Relaxed structures from a DFT study of these cases:
- a 2-atom Sn cluster on W(110)
- a single Sn adatom on W(110)
- a 3-atom Sn cluster on W(110)
- a 4-atom Sn cluster on W(110)
- a 5-atom Sn cluster on W(110)
- a 6-atom Sn cluster on W(110)

They can include metastable forms and reference structures, such as a clean host or a free molecule. Learned potentials proposed many of the starting structures, and made any amorphous part.

A slab (Sn5W96), relaxed in RPBE with the first 48 atoms held:
101
Lattice="11.0765 -7.8323 0 7.3843 10.443 0 0 0 25.4863" pbc="T T F"
W 7.384 -5.222 2.023
W 10.153 -5.222 2.023
W 3.692 -2.61 2.023
W 6.462 -2.61 2.023
W 9.231 -2.61 2.023
W 12 -2.61 2.023
W 0 0 2.023
W 2.769 0 2.023
W 5.538 0 2.023
W 8.307 0 2.023
W 11.076 0 2.023
W 13.846 0 2.023
W 1.846 2.61 2.023
W 4.615 2.61 2.023
W 7.384 2.61 2.023
W 10.153 2.61 2.023
W 12.923 2.61 2.023
W 15.692 2.61 2.023
W 3.693 5.222 2.023
W 6.462 5.222 2.023
W 9.231 5.222 2.023
W 12 5.222 2.023
W 5.538 7.832 2.023
W 8.307 7.832 2.023
W 9.231 -6.527 4.284
W 5.538 -3.916 4.284
W 8.307 -3.916 4.284
W 11.076 -3.916 4.284
W 1.846 -1.306 4.284
W 4.615 -1.306 4.284
W 7.384 -1.306 4.284
W 10.153 -1.306 4.284
W 12.923 -1.306 4.284
W 0.923 1.306 4.284
W 3.692 1.306 4.284
W 6.462 1.306 4.284
W 9.231 1.306 4.284
W 12 1.306 4.284
W 14.769 1.306 4.284
W 2.769 3.916 4.284
W 5.538 3.916 4.284
W 8.307 3.916 4.284
W 11.076 3.916 4.284
W 13.846 3.916 4.284
W 4.615 6.527 4.284
W 7.384 6.527 4.284
W 10.153 6.527 4.284
W 6.462 9.138 4.284
W 9.239 -2.606 6.543
W 12.006 -2.601 6.523
W 8.302 -0.001 6.546
W 11.067 0.005 6.549
W 13.835 -0.012 6.521
W 16.602 -0.008 6.536
W 1.853 2.618 6.548
W 4.621 2.617 6.529
W 7.386 2.611 6.547
W 10.153 2.613 6.547
W 12.919 2.6 6.539
W 3.698 5.219 6.546
W 6.467 5.22 6.547
W 11.074 -7.829 6.582
W 7.391 -5.223 6.574
W 10.157 -5.226 6.559
W 3.689 -2.609 6.572
W 6.461 -2.615 6.568
W 2.759 -0.003 6.571
W 5.537 0 6.555
W 15.694 2.613 6.552
W 9.234 5.223 6.55
W 12.008 5.22 6.562
W 8.295 7.836 6.556
W 11.13 -3.853 8.723
W 7.375 -1.3 8.728
W 10.145 -1.289 8.723
W 12.918 -1.3 8.706
W 14.716 1.237 8.714
W 6.472 1.3 8.727
W 9.224 1.311 8.73
W 11.982 1.312 8.729
W 3.727 1.374 8.736
W 2.786 3.935 8.724
W 5.545 3.903 8.721
W 8.309 3.916 8.728
W 11.073 3.908 8.729
W 4.623 6.515 8.723
W 7.381 6.517 8.725
W 10.159 6.512 8.732
W 12.036 -6.469 8.816
W 8.355 -3.873 8.777
W 4.611 -1.322 8.778
W 17.489 1.26 8.78
W 13.818 3.858 8.77
W 16.616 3.91 8.816
W 12.923 6.524 8.78
W 9.182 9.087 8.792
Sn 3.073 -0.004 11.089
Sn 7.196 -5.087 11.16
Sn 10.322 -4.926 11.191
Sn 15.311 2.357 11.208
Sn 7.399 10.271 11.216

A slab (Sn5W96), relaxed in PBEsol with the first 48 atoms held:
101
Lattice="10.9275 -7.7269 0 7.285 10.3025 0 0 0 25.1433" pbc="T T F"
W 7.285 -5.151 1.995
W 10.017 -5.151 1.995
W 3.643 -2.575 1.995
W 6.375 -2.575 1.995
W 9.106 -2.575 1.995
W 11.838 -2.575 1.995
W 0 0 1.995
W 2.732 0 1.995
W 5.464 0 1.995
W 8.195 0 1.995
W 10.927 0 1.995
W 13.659 0 1.995
W 1.821 2.575 1.995
W 4.553 2.575 1.995
W 7.285 2.575 1.995
W 10.017 2.575 1.995
W 12.749 2.575 1.995
W 15.481 2.575 1.995
W 3.643 5.151 1.995
W 6.375 5.151 1.995
W 9.106 5.151 1.995
W 11.838 5.151 1.995
W 5.464 7.727 1.995
W 8.195 7.727 1.995
W 9.106 -6.439 4.227
W 5.464 -3.863 4.227
W 8.195 -3.863 4.227
W 10.927 -3.863 4.227
W 1.821 -1.288 4.227
W 4.553 -1.288 4.227
W 7.285 -1.288 4.227
W 10.017 -1.288 4.227
W 12.749 -1.288 4.227
W 0.911 1.288 4.227
W 3.643 1.288 4.227
W 6.375 1.288 4.227
W 9.106 1.288 4.227
W 11.838 1.288 4.227
W 14.57 1.288 4.227
W 2.732 3.863 4.227
W 5.464 3.863 4.227
W 8.195 3.863 4.227
W 10.927 3.863 4.227
W 13.659 3.863 4.227
W 4.553 6.439 4.227
W 7.285 6.44 4.227
W 10.017 6.44 4.227
W 6.375 9.015 4.227
W 11.844 -2.565 6.432
W 13.649 -0.012 6.43
W 16.379 -0.009 6.444
W 4.56 2.582 6.438
W 12.744 2.565 6.447
W 10.925 -7.725 6.486
W 7.29 -5.151 6.48
W 10.02 -5.154 6.464
W 3.641 -2.574 6.48
W 6.373 -2.58 6.476
W 9.114 -2.569 6.451
W 2.724 -0.004 6.478
W 5.462 0 6.463
W 8.19 0 6.454
W 10.918 0.005 6.457
W 1.828 2.583 6.454
W 7.287 2.576 6.455
W 10.016 2.578 6.455
W 15.483 2.577 6.458
W 3.648 5.149 6.454
W 6.38 5.149 6.455
W 9.109 5.152 6.459
W 11.845 5.151 6.47
W 8.184 7.729 6.463
W 10.983 -3.798 8.602
W 7.274 -1.282 8.609
W 10.007 -1.269 8.606
W 12.744 -1.282 8.592
W 14.516 1.217 8.594
W 6.386 1.282 8.61
W 9.099 1.294 8.614
W 11.819 1.295 8.611
W 3.677 1.359 8.616
W 5.472 3.85 8.605
W 13.632 3.803 8.646
W 2.75 3.883 8.607
W 8.198 3.863 8.612
W 10.924 3.856 8.61
W 4.562 6.425 8.606
W 7.282 6.428 8.607
W 10.024 6.424 8.614
W 11.874 -6.381 8.69
W 8.245 -3.818 8.655
W 4.547 -1.303 8.666
W 17.253 1.242 8.658
W 16.392 3.858 8.685
W 12.751 6.434 8.667
W 9.055 8.962 8.669
Sn 2.99 0.007 10.901
Sn 7.138 -5.048 10.973
Sn 10.185 -4.878 11.002
Sn 15.13 2.329 11.023
Sn 7.291 10.153 11.03

A slab (Sn5W96), relaxed in RPBE with the first 48 atoms held:
101
Lattice="11.0765 -7.8323 0 7.3843 10.443 0 0 0 25.4863" pbc="T T F"
W 7.384 -5.222 2.023
W 10.153 -5.222 2.023
W 3.692 -2.61 2.023
W 6.462 -2.61 2.023
W 9.231 -2.61 2.023
W 12 -2.61 2.023
W 0 0 2.023
W 2.769 0 2.023
W 5.538 0 2.023
W 8.307 0 2.023
W 11.076 0 2.023
W 13.846 0 2.023
W 1.846 2.61 2.023
W 4.615 2.61 2.023
W 7.384 2.61 2.023
W 10.153 2.61 2.023
W 12.923 2.61 2.023
W 15.692 2.61 2.023
W 3.693 5.222 2.023
W 6.462 5.222 2.023
W 9.231 5.222 2.023
W 12 5.222 2.023
W 5.538 7.832 2.023
W 8.307 7.832 2.023
W 9.231 -6.527 4.284
W 5.538 -3.916 4.284
W 8.307 -3.916 4.284
W 11.076 -3.916 4.284
W 1.846 -1.306 4.284
W 4.615 -1.306 4.284
W 7.384 -1.306 4.284
W 10.153 -1.306 4.284
W 12.923 -1.306 4.284
W 0.923 1.306 4.284
W 3.692 1.306 4.284
W 6.462 1.306 4.284
W 9.231 1.306 4.284
W 12 1.306 4.284
W 14.769 1.306 4.284
W 2.769 3.916 4.284
W 5.538 3.916 4.284
W 8.307 3.916 4.284
W 11.076 3.916 4.284
W 13.846 3.916 4.284
W 4.615 6.527 4.284
W 7.384 6.527 4.284
W 10.153 6.527 4.284
W 6.462 9.138 4.284
W 12.009 -2.605 6.542
W 8.305 -0.004 6.548
W 11.072 0.003 6.548
W 13.834 0.008 6.547
W 4.618 2.623 6.539
W 7.39 2.607 6.548
W 10.154 2.611 6.547
W 12.919 2.614 6.549
W 15.689 2.6 6.542
W 3.703 5.237 6.514
W 6.473 5.213 6.546
W 9.236 5.218 6.548
W 12.002 5.225 6.548
W 5.527 7.817 6.514
W 8.296 7.825 6.539
W 7.394 -5.226 6.568
W 10.159 -5.226 6.576
W 3.686 -2.605 6.568
W 6.459 -2.609 6.565
W 9.238 -2.618 6.568
W 0.003 0.004 6.556
W 2.765 0.003 6.574
W 5.53 0.004 6.568
W 1.843 2.607 6.555
W 5.539 -3.913 8.734
W 7.381 -1.307 8.734
W 10.154 -1.3 8.733
W 12.905 -1.291 8.718
W 6.469 1.309 8.734
W 9.231 1.306 8.726
W 11.986 1.315 8.735
W 14.749 1.317 8.718
W 5.558 3.904 8.714
W 8.321 3.907 8.735
W 11.076 3.915 8.726
W 13.841 3.914 8.733
W 2.812 3.977 8.722
W 4.615 6.527 8.684
W 7.402 6.512 8.714
W 10.153 6.519 8.734
W 6.418 9.076 8.722
W 8.301 -3.911 8.781
W 11.123 -3.87 8.798
W 4.621 -1.309 8.797
W 0.924 1.304 8.817
W 3.727 1.371 8.787
W 16.587 3.857 8.799
W 9.18 9.083 8.787
Sn 2.982 -0.15 11.11
Sn 9.944 -5.073 11.152
Sn 13.158 -4.821 11.151
Sn 18.162 2.256 11.151
Sn 1.148 1.147 13.278

A slab (Sn5W96), relaxed in PBEsol with the first 48 atoms held:
101
Lattice="10.9275 -7.7269 0 7.285 10.3025 0 0 0 25.1433" pbc="T T F"
W 7.285 -5.151 1.995
W 10.017 -5.151 1.995
W 3.643 -2.575 1.995
W 6.375 -2.575 1.995
W 9.106 -2.575 1.995
W 11.838 -2.575 1.995
W 0 0 1.995
W 2.732 0 1.995
W 5.464 0 1.995
W 8.195 0 1.995
W 10.927 0 1.995
W 13.659 0 1.995
W 1.821 2.575 1.995
W 4.553 2.575 1.995
W 7.285 2.575 1.995
W 10.017 2.575 1.995
W 12.749 2.575 1.995
W 15.481 2.575 1.995
W 3.643 5.151 1.995
W 6.375 5.151 1.995
W 9.106 5.151 1.995
W 11.838 5.151 1.995
W 5.464 7.727 1.995
W 8.195 7.727 1.995
W 9.106 -6.439 4.227
W 5.464 -3.863 4.227
W 8.195 -3.863 4.227
W 10.927 -3.863 4.227
W 1.821 -1.288 4.227
W 4.553 -1.288 4.227
W 7.285 -1.288 4.227
W 10.017 -1.288 4.227
W 12.749 -1.288 4.227
W 0.911 1.288 4.227
W 3.643 1.288 4.227
W 6.375 1.288 4.227
W 9.106 1.288 4.227
W 11.838 1.288 4.227
W 14.57 1.288 4.227
W 2.732 3.863 4.227
W 5.464 3.863 4.227
W 8.195 3.863 4.227
W 10.927 3.863 4.227
W 13.659 3.863 4.227
W 4.553 6.439 4.227
W 7.285 6.44 4.227
W 10.017 6.44 4.227
W 6.375 9.015 4.227
W 11.846 -2.568 6.449
W 4.558 2.587 6.446
W 15.476 2.565 6.449
W 3.653 5.168 6.421
W 5.452 7.712 6.421
W 8.186 7.719 6.447
W 7.293 -5.154 6.475
W 10.021 -5.154 6.482
W 3.638 -2.57 6.475
W 6.372 -2.574 6.471
W 9.112 -2.582 6.475
W 0.002 0.003 6.462
W 2.73 0.002 6.481
W 5.457 0.003 6.475
W 8.193 -0.003 6.456
W 10.923 0.003 6.456
W 13.648 0.008 6.454
W 1.819 2.573 6.462
W 7.291 2.572 6.455
W 10.017 2.575 6.455
W 12.744 2.579 6.456
W 6.386 5.143 6.452
W 9.112 5.147 6.455
W 11.84 5.155 6.456
W 5.464 -3.859 8.616
W 7.281 -1.29 8.616
W 10.016 -1.282 8.614
W 12.731 -1.271 8.6
W 6.382 1.29 8.617
W 9.107 1.287 8.608
W 11.824 1.298 8.618
W 14.548 1.299 8.6
W 2.778 3.928 8.598
W 5.486 3.851 8.596
W 8.21 3.853 8.617
W 10.928 3.863 8.608
W 13.654 3.863 8.614
W 4.553 6.439 8.567
W 7.304 6.423 8.597
W 10.018 6.431 8.617
W 6.329 8.95 8.598
W 8.191 -3.86 8.666
W 10.976 -3.817 8.676
W 4.556 -1.29 8.681
W 0.912 1.287 8.689
W 3.677 1.355 8.665
W 16.364 3.803 8.676
W 9.054 8.96 8.665
Sn 2.921 -0.134 10.93
Sn 9.833 -5.022 10.968
Sn 12.968 -4.774 10.965
Sn 17.93 2.243 10.965
Sn 1.132 1.132 13.05

A slab (Sn6W96), relaxed in r2SCAN+rVV10 with the first 48 atoms held:
102
Lattice="10.9521 -7.7443 0 7.3014 10.3257 0 0 0 25.2" pbc="T T F"
W 7.301 -5.163 2
W 10.039 -5.163 2
W 3.651 -2.581 2
W 6.389 -2.581 2
W 9.127 -2.581 2
W 11.865 -2.581 2
W 0 0 2
W 2.738 0 2
W 5.476 0 2
W 8.214 0 2
W 10.952 0 2
W 13.69 0 2
W 1.825 2.581 2
W 4.563 2.581 2
W 7.301 2.581 2
W 10.039 2.581 2
W 12.778 2.581 2
W 15.516 2.581 2
W 3.651 5.163 2
W 6.389 5.163 2
W 9.127 5.163 2
W 11.865 5.163 2
W 5.476 7.744 2
W 8.214 7.744 2
W 9.127 -6.454 4.236
W 5.476 -3.872 4.236
W 8.214 -3.872 4.236
W 10.952 -3.872 4.236
W 1.825 -1.291 4.236
W 4.563 -1.291 4.236
W 7.301 -1.291 4.236
W 10.039 -1.291 4.236
W 12.778 -1.291 4.236
W 0.913 1.291 4.236
W 3.651 1.291 4.236
W 6.389 1.291 4.236
W 9.127 1.291 4.236
W 11.865 1.291 4.236
W 14.603 1.291 4.236
W 2.738 3.872 4.236
W 5.476 3.872 4.236
W 8.214 3.872 4.236
W 10.952 3.872 4.236
W 13.69 3.872 4.236
W 4.563 6.454 4.236
W 7.301 6.454 4.236
W 10.039 6.454 4.236
W 6.389 9.035 4.236
W 10.952 0 6.435
W 10.949 -7.742 6.489
W 7.301 -5.163 6.467
W 10.043 -5.151 6.473
W 3.654 -2.584 6.489
W 6.399 -2.575 6.473
W 9.126 -2.583 6.488
W 11.867 -2.579 6.476
W 2.736 -0.003 6.487
W 5.478 -0.001 6.488
W 8.215 0.003 6.476
W 13.689 -0.003 6.476
W 1.825 2.583 6.488
W 4.562 2.58 6.475
W 7.296 2.585 6.476
W 10.037 2.579 6.476
W 12.779 2.583 6.489
W 15.506 2.574 6.473
W 3.657 5.159 6.476
W 6.39 5.164 6.475
W 9.128 5.162 6.488
W 11.862 5.151 6.473
W 5.475 7.745 6.488
W 8.216 7.748 6.487
W 9.104 -6.438 8.621
W 5.498 -3.888 8.621
W 1.825 -1.291 8.644
W 12.808 -1.312 8.631
W 10.084 -1.228 8.645
W 11.821 1.228 8.645
W 3.647 1.286 8.634
W 6.379 1.299 8.642
W 9.097 1.312 8.631
W 2.749 3.866 8.642
W 5.476 3.872 8.644
W 8.203 3.878 8.642
W 4.573 6.445 8.642
W 7.305 6.458 8.634
W 8.195 -3.899 8.711
W 10.985 -3.821 8.679
W 4.57 -1.278 8.687
W 7.339 -1.243 8.679
W 14.565 1.242 8.679
W 0.922 1.301 8.687
W 10.919 3.821 8.679
W 13.709 3.898 8.711
W 10.03 6.443 8.687
W 6.382 9.023 8.687
Sn 10.153 -5.292 11.003
Sn 6.228 -2.517 11.003
Sn 9.258 -2.396 11.016
Sn 12.647 2.395 11.018
Sn 15.676 2.516 11.003
Sn 11.752 5.291 11.002

A slab (Sn6W96), relaxed in r2SCAN+rVV10 with the first 48 atoms held:
102
Lattice="10.9521 -7.7443 0 7.3014 10.3257 0 0 0 25.2" pbc="T T F"
W 7.301 -5.163 2
W 10.039 -5.163 2
W 3.651 -2.581 2
W 6.389 -2.581 2
W 9.127 -2.581 2
W 11.865 -2.581 2
W 0 0 2
W 2.738 0 2
W 5.476 0 2
W 8.214 0 2
W 10.952 0 2
W 13.69 0 2
W 1.825 2.581 2
W 4.563 2.581 2
W 7.301 2.581 2
W 10.039 2.581 2
W 12.778 2.581 2
W 15.516 2.581 2
W 3.651 5.163 2
W 6.389 5.163 2
W 9.127 5.163 2
W 11.865 5.163 2
W 5.476 7.744 2
W 8.214 7.744 2
W 9.127 -6.454 4.236
W 5.476 -3.872 4.236
W 8.214 -3.872 4.236
W 10.952 -3.872 4.236
W 1.825 -1.291 4.236
W 4.563 -1.291 4.236
W 7.301 -1.291 4.236
W 10.039 -1.291 4.236
W 12.778 -1.291 4.236
W 0.913 1.291 4.236
W 3.651 1.291 4.236
W 6.389 1.291 4.236
W 9.127 1.291 4.236
W 11.865 1.291 4.236
W 14.603 1.291 4.236
W 2.738 3.872 4.236
W 5.476 3.872 4.236
W 8.214 3.872 4.236
W 10.952 3.872 4.236
W 13.69 3.872 4.236
W 4.563 6.454 4.236
W 7.301 6.454 4.236
W 10.039 6.454 4.236
W 6.389 9.035 4.236
W 11.873 -2.569 6.444
W 13.678 -0.014 6.441
W 7.307 -5.164 6.501
W 10.04 -5.169 6.49
W 3.646 -2.577 6.496
W 6.39 -2.585 6.493
W 9.136 -2.575 6.473
W 0 0.002 6.506
W 2.73 -0.002 6.496
W 5.474 0 6.481
W 8.209 0.001 6.473
W 10.94 0.007 6.474
W 16.412 -0.01 6.461
W 1.833 2.589 6.475
W 4.574 2.589 6.455
W 7.305 2.582 6.475
W 10.037 2.583 6.473
W 12.772 2.57 6.468
W 15.519 2.585 6.483
W 3.659 5.158 6.47
W 6.395 5.16 6.473
W 9.13 5.164 6.476
W 11.873 5.161 6.488
W 8.201 7.748 6.483
W 11.003 -3.815 8.638
W 7.289 -1.285 8.636
W 10.022 -1.275 8.626
W 12.773 -1.287 8.595
W 14.556 1.227 8.626
W 6.402 1.287 8.636
W 9.116 1.3 8.641
W 11.845 1.303 8.628
W 3.69 1.362 8.64
W 2.756 3.883 8.625
W 5.486 3.858 8.629
W 8.217 3.869 8.641
W 10.948 3.867 8.636
W 4.579 6.443 8.623
W 7.301 6.439 8.633
W 10.043 6.437 8.639
W 9.133 -6.458 8.719
W 8.262 -3.826 8.703
W 4.558 -1.303 8.688
W 17.292 1.237 8.692
W 0.957 1.35 8.726
W 13.659 3.817 8.695
W 12.765 6.46 8.681
W 9.085 8.977 8.711
Sn 3.052 0.013 10.947
Sn 7.082 -5.004 11.001
Sn 10.228 -4.799 11.001
Sn 15.098 2.311 11.002
Sn 7.411 10.076 11.02
Sn 16.639 3.678 13.087

A slab (Sn6W96), relaxed in RPBE with the first 48 atoms held:
102
Lattice="11.0765 -7.8323 0 7.3843 10.443 0 0 0 25.4863" pbc="T T F"
W 7.384 -5.222 2.023
W 10.153 -5.222 2.023
W 3.692 -2.61 2.023
W 6.462 -2.61 2.023
W 9.231 -2.61 2.023
W 12 -2.61 2.023
W 0 0 2.023
W 2.769 0 2.023
W 5.538 0 2.023
W 8.307 0 2.023
W 11.076 0 2.023
W 13.846 0 2.023
W 1.846 2.61 2.023
W 4.615 2.61 2.023
W 7.384 2.61 2.023
W 10.153 2.61 2.023
W 12.923 2.61 2.023
W 15.692 2.61 2.023
W 3.693 5.222 2.023
W 6.462 5.222 2.023
W 9.231 5.222 2.023
W 12 5.222 2.023
W 5.538 7.832 2.023
W 8.307 7.832 2.023
W 9.231 -6.527 4.284
W 5.538 -3.916 4.284
W 8.307 -3.916 4.284
W 11.076 -3.916 4.284
W 1.846 -1.306 4.284
W 4.615 -1.306 4.284
W 7.384 -1.306 4.284
W 10.153 -1.306 4.284
W 12.923 -1.306 4.284
W 0.923 1.306 4.284
W 3.692 1.306 4.284
W 6.462 1.306 4.284
W 9.231 1.306 4.284
W 12 1.306 4.284
W 14.769 1.306 4.284
W 2.769 3.916 4.284
W 5.538 3.916 4.284
W 8.307 3.916 4.284
W 11.076 3.916 4.284
W 13.846 3.916 4.284
W 4.615 6.527 4.284
W 7.384 6.527 4.284
W 10.153 6.527 4.284
W 6.462 9.138 4.284
W 7.385 -5.221 6.545
W 10.153 -5.21 6.548
W 6.472 -2.607 6.548
W 12.001 -2.609 6.546
W 8.309 0.002 6.546
W 11.077 0 6.501
W 13.844 -0.002 6.546
W 4.614 2.608 6.547
W 7.379 2.615 6.547
W 10.152 2.608 6.546
W 15.681 2.607 6.548
W 3.697 5.218 6.547
W 6.463 5.224 6.547
W 12 5.21 6.548
W 11.071 -7.828 6.562
W 12.92 -5.219 6.559
W 3.698 -2.615 6.562
W 9.228 -2.614 6.561
W 2.767 -0.004 6.56
W 5.541 -0.001 6.559
W 16.612 0.002 6.559
W 12.925 2.614 6.561
W 9.233 5.219 6.559
W 8.31 7.836 6.56
W 9.209 -6.512 8.73
W 5.56 -3.932 8.73
W 1.846 -1.305 8.736
W 12.949 -1.324 8.72
W 10.198 -1.242 8.729
W 11.954 1.242 8.73
W 3.689 1.301 8.725
W 6.454 1.314 8.731
W 9.204 1.324 8.72
W 2.779 3.912 8.731
W 5.538 3.916 8.731
W 8.297 3.92 8.731
W 4.622 6.519 8.731
W 7.388 6.531 8.725
W 8.289 -3.942 8.813
W 11.109 -3.864 8.771
W 4.621 -1.291 8.775
W 7.423 -1.257 8.771
W 0.934 1.316 8.775
W 14.73 1.257 8.771
W 11.044 3.864 8.771
W 13.864 3.942 8.813
W 10.142 6.516 8.775
W 6.455 9.124 8.775
Sn 10.312 -5.355 11.157
Sn 6.281 -2.505 11.157
Sn 9.386 -2.39 11.166
Sn 12.768 2.391 11.163
Sn 15.871 2.505 11.158
Sn 11.841 5.355 11.157

A slab (Sn6W96), relaxed in PBEsol with the first 48 atoms held:
102
Lattice="10.9275 -7.7269 0 7.285 10.3025 0 0 0 25.1433" pbc="T T F"
W 7.285 -5.151 1.995
W 10.017 -5.151 1.995
W 3.643 -2.575 1.995
W 6.375 -2.575 1.995
W 9.106 -2.575 1.995
W 11.838 -2.575 1.995
W 0 0 1.995
W 2.732 0 1.995
W 5.464 0 1.995
W 8.195 0 1.995
W 10.927 0 1.995
W 13.659 0 1.995
W 1.821 2.575 1.995
W 4.553 2.575 1.995
W 7.285 2.575 1.995
W 10.017 2.575 1.995
W 12.749 2.575 1.995
W 15.481 2.575 1.995
W 3.643 5.151 1.995
W 6.375 5.151 1.995
W 9.106 5.151 1.995
W 11.838 5.151 1.995
W 5.464 7.727 1.995
W 8.195 7.727 1.995
W 9.106 -6.439 4.227
W 5.464 -3.863 4.227
W 8.195 -3.863 4.227
W 10.927 -3.863 4.227
W 1.821 -1.288 4.227
W 4.553 -1.288 4.227
W 7.285 -1.288 4.227
W 10.017 -1.288 4.227
W 12.749 -1.288 4.227
W 0.911 1.288 4.227
W 3.643 1.288 4.227
W 6.375 1.288 4.227
W 9.106 1.288 4.227
W 11.838 1.288 4.227
W 14.57 1.288 4.227
W 2.732 3.863 4.227
W 5.464 3.863 4.227
W 8.195 3.863 4.227
W 10.927 3.863 4.227
W 13.659 3.863 4.227
W 4.553 6.439 4.227
W 7.285 6.44 4.227
W 10.017 6.44 4.227
W 6.375 9.015 4.227
W 7.285 -5.151 6.447
W 10.928 0 6.416
W 10.924 -7.724 6.47
W 10.02 -5.139 6.453
W 3.646 -2.578 6.47
W 6.385 -2.569 6.453
W 9.105 -2.577 6.469
W 11.841 -2.574 6.457
W 2.73 -0.003 6.468
W 5.465 0 6.468
W 8.197 0.003 6.457
W 13.658 -0.003 6.457
W 16.39 0.001 6.468
W 1.82 2.577 6.468
W 4.552 2.574 6.456
W 7.279 2.58 6.457
W 10.014 2.573 6.457
W 12.75 2.577 6.469
W 15.471 2.569 6.453
W 3.648 5.147 6.457
W 11.835 5.139 6.453
W 6.376 5.153 6.456
W 9.107 5.15 6.468
W 8.198 7.73 6.468
W 9.084 -6.423 8.595
W 5.486 -3.879 8.594
W 1.821 -1.288 8.618
W 12.779 -1.309 8.604
W 10.061 -1.225 8.618
W 11.794 1.225 8.619
W 3.639 1.283 8.608
W 6.365 1.296 8.616
W 9.076 1.309 8.604
W 2.743 3.857 8.616
W 5.464 3.863 8.617
W 8.185 3.87 8.616
W 4.563 6.431 8.616
W 7.289 6.444 8.608
W 8.177 -3.89 8.684
W 10.961 -3.812 8.652
W 4.56 -1.275 8.661
W 7.322 -1.24 8.652
W 14.533 1.24 8.652
W 0.92 1.299 8.661
W 10.895 3.812 8.652
W 13.678 3.89 8.684
W 10.008 6.428 8.661
W 6.368 9.002 8.661
Sn 10.13 -5.28 10.971
Sn 6.214 -2.511 10.972
Sn 9.237 -2.39 10.985
Sn 12.618 2.39 10.986
Sn 15.64 2.511 10.971
Sn 11.726 5.279 10.971

A slab (Sn6W96), relaxed in RPBE with the first 48 atoms held:
102
Lattice="11.0765 -7.8323 0 7.3843 10.443 0 0 0 25.4863" pbc="T T F"
W 7.384 -5.222 2.023
W 10.153 -5.222 2.023
W 3.692 -2.61 2.023
W 6.462 -2.61 2.023
W 9.231 -2.61 2.023
W 12 -2.61 2.023
W 0 0 2.023
W 2.769 0 2.023
W 5.538 0 2.023
W 8.307 0 2.023
W 11.076 0 2.023
W 13.846 0 2.023
W 1.846 2.61 2.023
W 4.615 2.61 2.023
W 7.384 2.61 2.023
W 10.153 2.61 2.023
W 12.923 2.61 2.023
W 15.692 2.61 2.023
W 3.693 5.222 2.023
W 6.462 5.222 2.023
W 9.231 5.222 2.023
W 12 5.222 2.023
W 5.538 7.832 2.023
W 8.307 7.832 2.023
W 9.231 -6.527 4.284
W 5.538 -3.916 4.284
W 8.307 -3.916 4.284
W 11.076 -3.916 4.284
W 1.846 -1.306 4.284
W 4.615 -1.306 4.284
W 7.384 -1.306 4.284
W 10.153 -1.306 4.284
W 12.923 -1.306 4.284
W 0.923 1.306 4.284
W 3.692 1.306 4.284
W 6.462 1.306 4.284
W 9.231 1.306 4.284
W 12 1.306 4.284
W 14.769 1.306 4.284
W 2.769 3.916 4.284
W 5.538 3.916 4.284
W 8.307 3.916 4.284
W 11.076 3.916 4.284
W 13.846 3.916 4.284
W 4.615 6.527 4.284
W 7.384 6.527 4.284
W 10.153 6.527 4.284
W 6.462 9.138 4.284
W 9.241 -2.606 6.545
W 12.008 -2.599 6.516
W 8.302 0.001 6.546
W 11.064 0.006 6.548
W 13.833 -0.014 6.513
W 16.598 -0.008 6.533
W 1.853 2.618 6.55
W 4.625 2.618 6.527
W 7.388 2.611 6.548
W 10.151 2.612 6.546
W 12.919 2.599 6.54
W 3.7 5.217 6.544
W 6.468 5.219 6.546
W 9.234 5.224 6.549
W 11.076 -7.829 6.582
W 7.392 -5.224 6.576
W 10.154 -5.229 6.564
W 3.686 -2.607 6.57
W 6.464 -2.615 6.567
W 2.759 -0.002 6.57
W 5.536 0.001 6.553
W 15.697 2.615 6.557
W 12.009 5.218 6.561
W 8.293 7.837 6.556
W 11.125 -3.863 8.735
W 7.373 -1.301 8.729
W 10.137 -1.291 8.717
W 12.918 -1.302 8.686
W 14.723 1.245 8.722
W 6.474 1.302 8.729
W 9.219 1.314 8.732
W 11.98 1.318 8.719
W 3.731 1.376 8.736
W 2.786 3.927 8.717
W 5.546 3.903 8.72
W 8.31 3.912 8.731
W 11.074 3.911 8.729
W 4.63 6.517 8.713
W 7.383 6.514 8.725
W 10.156 6.51 8.731
W 9.236 -6.531 8.82
W 8.353 -3.871 8.798
W 4.612 -1.319 8.776
W 17.49 1.253 8.788
W 0.968 1.364 8.825
W 13.815 3.863 8.793
W 12.908 6.535 8.771
W 9.192 9.08 8.808
Sn 3.128 0.004 11.102
Sn 7.136 -5.041 11.154
Sn 10.357 -4.833 11.155
Sn 15.247 2.319 11.155
Sn 7.496 10.177 11.171
Sn 16.802 3.736 13.277
